Relaxed surfaces of ScHf3N4 (Pm-3m)

Miller indices refer to the conventional cell with roughly a = 4.5 Å. A slab's termination, or an adsorbate's site, needn't be the most stable one. Unless it was free, the lattice is the bulk crystal's, which may come from another functional.

A (100) slab (6 Hf, 8 N and 2 Sc atoms), relaxed in RPBE with the first 8 atoms held:
16
Lattice="4.5616 0 0 0 4.5616 0 0 0 21.8424" pbc="T T F"
N 2.281 0 6.235
N 0 2.281 6.235
Sc 0 0 6.309
Hf 2.281 2.281 6.364
N 0 0 8.531
Hf 2.281 0 8.531
Hf 0 2.281 8.531
N 2.281 2.281 8.531
Sc 0 0 10.802
Hf 2.281 2.281 10.764
N 2.281 0 10.853
N 0 2.281 10.853
Hf 2.281 0 12.979
Hf 0 2.281 12.979
N 2.281 2.281 13.131
N 0 0 13.171

A (100) slab (6 Hf, 8 N and 2 Sc atoms), relaxed in RPBE with the first 8 atoms held:
16
Lattice="4.5616 0 0 0 4.5616 0 0 0 21.8424" pbc="T T F"
N 0 0 6.177
N 2.281 2.281 6.194
Hf 2.281 0 6.373
Hf 0 2.281 6.373
Sc 0 0 8.531
N 2.281 0 8.531
N 0 2.281 8.531
Hf 2.281 2.281 8.531
Hf 2.281 0 10.772
Hf 0 2.281 10.772
N 0 0 10.855
N 2.281 2.281 10.86
Sc 0 0 13.034
Hf 2.281 2.281 12.986
N 2.281 0 13.097
N 0 2.281 13.097

A (100) slab with H added as an adsorbate (1 H, 12 Hf, 16 N and 4 Sc atoms), relaxed in RPBE with the first 16 atoms held:
33
Lattice="4.5616 4.5616 0 -4.5616 4.5616 0 0 0 21.8424" pbc="T T F"
N 0 0 6.177
N -2.281 2.281 6.194
N 2.281 2.281 6.194
N 0 4.562 6.177
Hf 0 2.281 6.373
Hf -2.281 4.562 6.373
Hf 2.281 4.562 6.373
Hf 0 6.842 6.373
Sc 0 0 8.531
Hf -2.281 2.281 8.531
N 0 2.281 8.531
Hf 2.281 2.281 8.531
N -2.281 4.562 8.531
Sc 0 4.562 8.531
N 2.281 4.562 8.531
N 0 6.842 8.531
Hf 0.032 2.281 10.769
Hf 2.281 4.529 10.769
Hf -2.281 4.594 10.769
Hf -0.032 6.842 10.769
N 0 0 10.873
N -2.281 2.281 10.885
N 2.281 2.281 10.868
N 0 4.562 10.873
Hf -2.28 2.281 12.978
Sc 0 0 13.051
N -0.014 2.281 13.055
N -2.281 4.548 13.055
Sc 0 4.562 13.051
N 2.281 4.576 13.055
N 0.015 6.843 13.055
Hf 2.28 2.28 13.239
H 2.282 2.282 15.148

A (100) slab with H added as an adsorbate (1 H, 12 Hf, 16 N and 4 Sc atoms), relaxed in RPBE with the first 16 atoms held:
33
Lattice="4.5616 4.5616 0 -4.5616 4.5616 0 0 0 21.8424" pbc="T T F"
N 0 2.281 6.235
N -2.281 4.562 6.235
N 2.281 4.562 6.235
N 0 6.842 6.235
Sc 0 0 6.309
Sc 0 4.562 6.309
Hf -2.281 2.281 6.364
Hf 2.281 2.281 6.364
N 0 0 8.531
N -2.281 2.281 8.531
Hf 0 2.281 8.531
N 2.281 2.281 8.531
Hf -2.281 4.562 8.531
N 0 4.562 8.531
Hf 2.281 4.562 8.531
Hf 0 6.842 8.531
Sc 0 0.024 10.797
Hf -2.242 2.281 10.761
N 0 2.281 10.849
Hf 2.242 2.281 10.761
Sc 0 4.538 10.797
N -2.281 4.562 10.872
N 2.281 4.562 10.872
N 0 6.842 10.867
Hf -2.281 4.562 12.993
Hf 2.281 4.562 12.993
Hf 0 6.842 12.961
N 0 4.582 13.138
N -2.27 6.842 13.091
N 2.27 6.842 13.091
N 0 9.103 13.138
Hf 0 2.281 13.232
H 0.003 2.281 15.143
